Relaxed structures from a DFT study of B2 adsorbed on Al/Sc-terminated Al3Sc(111)

They can include metastable forms and reference structures, such as a clean host or a free molecule. Learned potentials proposed many of the starting structures, and made any amorphous part.

A slab (Al48B2Sc16), relaxed in rev-vdW-DF2 with the first 32 atoms held:
66
Lattice="11.5808 0 0 -5.7904 10.0292 0 0 0 22.5" pbc="T T F"
Sc 0 0 6
Al 2.895 0 6
Sc 5.79 0 6
Al 8.686 0 6
Al -1.448 2.507 6
Al 1.448 2.507 6
Al 4.343 2.507 6
Al 7.238 2.507 6
Sc -2.895 5.015 6
Al 0 5.015 6
Sc 2.895 5.015 6
Al 5.79 5.015 6
Al -4.343 7.522 6
Al -1.448 7.522 6
Al 1.448 7.522 6
Al 4.343 7.522 6
Al 1.448 0.836 8.364
Al 4.343 0.836 8.364
Al 7.238 0.836 8.364
Al 10.133 0.836 8.364
Sc 0 3.343 8.364
Al 2.895 3.343 8.364
Sc 5.79 3.343 8.364
Al 8.686 3.343 8.364
Al -1.448 5.85 8.364
Al 1.448 5.85 8.364
Al 4.343 5.85 8.364
Al 7.238 5.85 8.364
Sc -2.895 8.358 8.364
Al 0 8.358 8.364
Sc 2.895 8.358 8.364
Al 5.79 8.358 8.364
Al 0.005 1.683 10.747
Sc 2.892 1.672 10.713
Sc -0.008 6.695 10.684
Sc 5.794 6.693 10.678
Al 1.445 9.18 10.735
Al 4.339 9.178 10.736
Al 5.776 1.691 10.754
Al -1.44 4.194 10.761
Al 1.412 4.162 10.772
Al 4.37 4.161 10.766
Al 7.217 4.193 10.763
Al -2.9 6.717 10.785
Al 2.891 6.733 10.778
Al -4.33 9.184 10.774
Al -1.474 9.184 10.779
Sc 8.681 1.678 10.938
Sc 2.892 5.007 13.036
Sc 5.84 0.013 13.082
Sc 11.52 0.015 13.087
Sc -2.899 5.02 13.142
Al 2.889 9.529 13.1
Al -1.112 2.701 13.179
Al 6.898 2.697 13.182
Al 0.046 5.108 13.214
Al 5.723 5.103 13.211
Al -4.332 7.572 13.24
Al -1.47 7.571 13.246
Al -2.906 9.997 13.247
Al 1.517 2.488 13.254
Al 4.275 2.499 13.266
Al 1.375 7.443 13.274
Al 4.412 7.437 13.257
B 8.692 1.433 13.761
B 8.683 2.937 14.212

A slab (Al48B2Sc16), relaxed in rev-vdW-DF2 with the first 32 atoms held:
66
Lattice="11.5808 0 0 -5.7904 10.0292 0 0 0 22.5" pbc="T T F"
Sc 0 0 6
Al 2.895 0 6
Sc 5.79 0 6
Al 8.686 0 6
Al -1.448 2.507 6
Al 1.448 2.507 6
Al 4.343 2.507 6
Al 7.238 2.507 6
Sc -2.895 5.015 6
Al 0 5.015 6
Sc 2.895 5.015 6
Al 5.79 5.015 6
Al -4.343 7.522 6
Al -1.448 7.522 6
Al 1.448 7.522 6
Al 4.343 7.522 6
Al 1.448 0.836 8.364
Al 4.343 0.836 8.364
Al 7.238 0.836 8.364
Al 10.133 0.836 8.364
Sc 0 3.343 8.364
Al 2.895 3.343 8.364
Sc 5.79 3.343 8.364
Al 8.686 3.343 8.364
Al -1.448 5.85 8.364
Al 1.448 5.85 8.364
Al 4.343 5.85 8.364
Al 7.238 5.85 8.364
Sc -2.895 8.358 8.364
Al 0 8.358 8.364
Sc 2.895 8.358 8.364
Al 5.79 8.358 8.364
Sc 2.891 1.674 10.718
Sc 8.691 1.675 10.681
Al 4.347 4.169 10.749
Sc 0 6.68 10.681
Al 2.875 6.705 10.74
Al -4.332 9.196 10.748
Al 4.316 9.202 10.74
Al -0.005 1.698 10.78
Al 5.783 1.71 10.77
Al -1.43 4.169 10.78
Al 1.422 4.17 10.78
Al 7.243 4.165 10.754
Al -2.88 6.689 10.753
Al -1.484 9.181 10.771
Al 1.482 9.174 10.773
Sc 5.789 6.688 10.928
Sc 5.781 0.006 13.037
Sc -2.891 5.013 13.141
Sc 2.933 5.056 13.084
Al 3.906 7.774 13.103
Sc 5.774 9.976 13.084
Al 7.29 2.411 13.21
Al -1.401 2.502 13.245
Al 5.783 4.634 13.175
Al 0.028 4.978 13.245
Al -1.337 7.525 13.21
Al -4.014 7.721 13.174
Al 2.911 0.066 13.275
Al 8.64 0.096 13.26
Al 1.418 2.525 13.255
Al 4.295 2.462 13.275
Al 1.342 7.514 13.26
B 5.58 6.812 13.775
B 6.885 6.057 14.21

A slab (Al48B2Sc16), relaxed in rev-vdW-DF2 with the first 32 atoms held:
66
Lattice="11.5808 0 0 -5.7904 10.0292 0 0 0 22.5" pbc="T T F"
Sc 0 0 6
Al 2.895 0 6
Sc 5.79 0 6
Al 8.686 0 6
Al -1.448 2.507 6
Al 1.448 2.507 6
Al 4.343 2.507 6
Al 7.238 2.507 6
Sc -2.895 5.015 6
Al 0 5.015 6
Sc 2.895 5.015 6
Al 5.79 5.015 6
Al -4.343 7.522 6
Al -1.448 7.522 6
Al 1.448 7.522 6
Al 4.343 7.522 6
Al 1.448 0.836 8.364
Al 4.343 0.836 8.364
Al 7.238 0.836 8.364
Al 10.133 0.836 8.364
Sc 0 3.343 8.364
Al 2.895 3.343 8.364
Sc 5.79 3.343 8.364
Al 8.686 3.343 8.364
Al -1.448 5.85 8.364
Al 1.448 5.85 8.364
Al 4.343 5.85 8.364
Al 7.238 5.85 8.364
Sc -2.895 8.358 8.364
Al 0 8.358 8.364
Sc 2.895 8.358 8.364
Al 5.79 8.358 8.364
Sc 2.889 1.677 10.737
Sc 8.678 1.676 10.719
Al 4.332 4.185 10.728
Sc -0.003 6.688 10.707
Sc 5.782 6.689 10.738
Al -0.011 1.7 10.764
Al 5.782 1.694 10.766
Al -1.421 4.175 10.764
Al 1.415 4.174 10.773
Al 7.215 4.174 10.766
Al -2.892 6.715 10.77
Al 2.883 6.717 10.773
Al -4.314 9.177 10.772
Al -1.47 9.176 10.77
Al 1.464 9.172 10.764
Al 4.312 9.188 10.764
Sc 5.803 0.002 13.081
Sc 2.91 5.006 13.149
Sc 8.691 5.003 13.081
Sc -5.786 10.027 13.057
Al 4.221 2.411 13.161
Al 7.468 2.375 13.193
Al -1.372 2.542 13.234
Al 1.366 2.514 13.193
Al 5.813 5.168 13.161
Al 4.297 7.589 13.193
Al 2.903 9.946 13.234
Al -0.017 5.01 13.253
Al -1.448 7.522 13.252
Al 1.444 7.539 13.253
Al -4.292 7.55 13.265
Al -2.894 9.971 13.265
B 5.961 3.244 14.321
B 4.609 4.025 14.475

A slab (Al48B2Sc16), relaxed in rev-vdW-DF2 with the first 32 atoms held:
66
Lattice="11.5808 0 0 -5.7904 10.0292 0 0 0 22.5" pbc="T T F"
Sc 0 0 6
Al 2.895 0 6
Sc 5.79 0 6
Al 8.686 0 6
Al -1.448 2.507 6
Al 1.448 2.507 6
Al 4.343 2.507 6
Al 7.238 2.507 6
Sc -2.895 5.015 6
Al 0 5.015 6
Sc 2.895 5.015 6
Al 5.79 5.015 6
Al -4.343 7.522 6
Al -1.448 7.522 6
Al 1.448 7.522 6
Al 4.343 7.522 6
Al 1.448 0.836 8.364
Al 4.343 0.836 8.364
Al 7.238 0.836 8.364
Al 10.133 0.836 8.364
Sc 0 3.343 8.364
Al 2.895 3.343 8.364
Sc 5.79 3.343 8.364
Al 8.686 3.343 8.364
Al -1.448 5.85 8.364
Al 1.448 5.85 8.364
Al 4.343 5.85 8.364
Al 7.238 5.85 8.364
Sc -2.895 8.358 8.364
Al 0 8.358 8.364
Sc 2.895 8.358 8.364
Al 5.79 8.358 8.364
Sc 2.908 1.68 10.747
Sc 8.713 1.655 10.719
Al -2.919 6.744 10.697
Sc 5.79 6.672 10.747
Al -4.364 9.206 10.72
Al -1.51 9.186 10.697
Al 5.824 1.641 10.805
Al 0.009 1.724 10.779
Al 4.432 4.128 10.759
Al -1.409 4.171 10.762
Al 1.458 4.172 10.779
Al 7.281 4.165 10.805
Sc -0.054 6.717 10.845
Al 2.907 6.68 10.779
Al 1.474 9.164 10.762
Al 4.302 9.159 10.779
B -1.769 7.71 12.391
Sc 11.56 0.012 13.042
Sc 3.063 4.917 13.063
Sc -2.627 5.292 13.096
Sc -0.105 9.66 13.095
Al 4.468 2.416 13.229
Al 5.932 4.952 13.229
Al -4.288 7.593 13.173
Al -2.929 9.945 13.171
Al 1.477 2.486 13.287
Al 7.281 2.482 13.257
Al -1.397 2.57 13.254
Al 0.183 4.929 13.293
B -0.553 7.008 13.313
Al 1.614 7.406 13.291
Al 4.375 7.507 13.286
Al 2.866 9.955 13.256
Al -2.056 7.874 14.656
